Relaxed structures: P63/mmc Ti(0001) on P63/mmc Zr3Al3C5(0001)

4 cells of Ti(0001) on 3 of Zr3Al3C5(0001), with [2-1-10] along [1-100]; the film is strained by −1.1% and −1.1% in the plane and +0.8% along its normal. The learned potential PET-MAD placed the film on the substrate, for up to three pairs of terminations. DFT then relaxed up to 6 Å on each side of the interface, with the rest of the substrate held and the rest of the film rigid, and the same atoms of each slab alone.

The interface (Al9C15Ti20Zr9), relaxed in r2SCAN+rVV10:
53
Lattice="0 5.7924 0 -5.0164 -2.8962 0 0 0 35.84" pbc="T T F"
Al -5.016 -0.964 6.502
Al -1.671 -0.964 6.502
Al -3.344 1.932 6.502
C -3.343 -0.001 6.938
C -5.015 2.896 6.938
C -1.671 2.896 6.938
Zr -3.346 -1.931 8.72
Zr -1.674 0.966 8.72
Zr -0.002 3.862 8.72
C -3.345 1.929 9.93
C -0.001 1.929 9.93
C -1.673 4.826 9.93
Zr -3.344 0 11.328
Zr 0 0 11.328
Zr -1.672 2.896 11.328
C -3.344 -1.931 12.713
C -1.672 0.965 12.713
C 0 3.862 12.713
Zr -1.671 -0.961 13.904
Zr -3.348 1.928 13.904
Zr -0.007 1.935 13.905
C -3.345 0.02 15.621
C -0.017 -0.01 15.618
C -1.655 2.887 15.621
Al -3.346 -1.93 16.1
Al -1.672 0.966 16.171
Al -0.001 3.863 16.169
Al -4.989 -2.878 17.931
Al -3.344 -0.031 17.927
Al -1.701 2.913 17.928
C -3.345 -1.929 18.085
C -1.673 0.966 18.356
C 0 3.863 18.374
Ti -3.335 3.859 20.142
Ti -1.038 -0.564 20.182
Ti -3.338 1.18 20.177
Ti -0.67 2.296 20.183
Ti -4.113 -0.435 22.465
Ti -1.684 0.973 22.463
Ti -4.26 2.462 22.472
Ti -1.672 3.789 22.473
Ti -3.351 -1.923 24.802
Ti -0.843 -0.475 24.802
Ti -3.351 0.973 24.802
Ti -0.843 2.421 24.802
Ti -4.189 -0.477 27.181
Ti -1.68 0.971 27.181
Ti -4.189 2.419 27.181
Ti -1.68 3.867 27.181
Ti -3.361 -1.93 29.364
Ti -0.853 -0.482 29.364
Ti -3.361 0.966 29.364
Ti -0.853 2.414 29.364

The strained slab of P63/mmc Ti(0001) alone (Ti20), relaxed in r2SCAN+rVV10:
20
Lattice="0 5.7924 0 -5.0164 -2.8962 0 0 0 22.4" pbc="T T F"
Ti -3.342 -1.912 6.645
Ti -0.834 -0.464 6.645
Ti -3.342 0.985 6.645
Ti -0.834 2.433 6.645
Ti -4.184 -0.474 8.812
Ti -1.676 0.974 8.812
Ti -4.184 2.422 8.812
Ti -1.676 3.87 8.812
Ti -3.348 -1.922 11.196
Ti -0.839 -0.474 11.196
Ti -3.348 0.974 11.196
Ti -0.839 2.422 11.196
Ti -4.185 -0.476 13.575
Ti -1.677 0.972 13.575
Ti -4.185 2.42 13.575
Ti -1.677 3.868 13.575
Ti -3.358 -1.929 15.759
Ti -0.85 -0.481 15.759
Ti -3.358 0.967 15.759
Ti -0.85 2.416 15.759

The interface (Al9C15Ti20Zr9), relaxed in r2SCAN+rVV10:
53
Lattice="0 5.7924 0 -5.0164 -2.8962 0 0 0 38.4" pbc="T T F"
Al -3.348 -0.002 7.404
Al -0.003 -0.002 7.404
Al -1.675 2.894 7.404
C -1.675 0.963 7.605
C -3.348 3.859 7.605
C -0.003 3.859 7.605
Al -3.343 -1.93 9.571
Al -5.015 0.966 9.571
Al -1.671 0.966 9.571
C -5.015 -2.895 10.452
C -3.343 0.001 10.452
C -1.671 2.897 10.452
Zr -1.672 -0.965 11.876
Zr -3.344 1.931 11.876
Zr 0 1.931 11.876
C -3.344 -1.931 13.13
C -1.672 0.965 13.13
C 0 3.862 13.13
Zr -3.344 -0.005 14.522
Zr -0.002 0 14.521
Zr -1.669 2.896 14.522
C -1.673 -0.967 15.899
C -3.345 1.929 15.906
C -0.001 1.929 15.9
Zr -5.014 0.967 17.185
Zr -1.677 0.966 17.184
Zr -3.347 3.855 17.185
C -3.347 -0.015 18.69
C -0.008 0.002 18.681
C -1.663 2.898 18.688
Al -0.005 1.926 19.442
Al -1.671 4.826 19.441
Al -3.344 1.927 19.547
Ti -3.341 -0.757 21.738
Ti -1.036 3.29 21.742
Ti -0.688 0.378 21.755
Ti -3.346 1.94 22.266
Ti -1.674 -0.955 24.065
Ti -4.177 -2.316 24.209
Ti -4.253 0.459 24.211
Ti -1.599 1.895 24.214
Ti -3.345 -0.951 26.52
Ti -0.837 0.497 26.52
Ti -3.345 1.945 26.52
Ti -0.837 3.393 26.52
Ti -4.183 -2.401 28.9
Ti -1.674 -0.953 28.9
Ti -4.183 0.495 28.9
Ti -1.674 1.943 28.9
Ti -3.355 -0.958 31.083
Ti -0.847 0.49 31.083
Ti -3.355 1.938 31.083
Ti -0.847 3.387 31.083
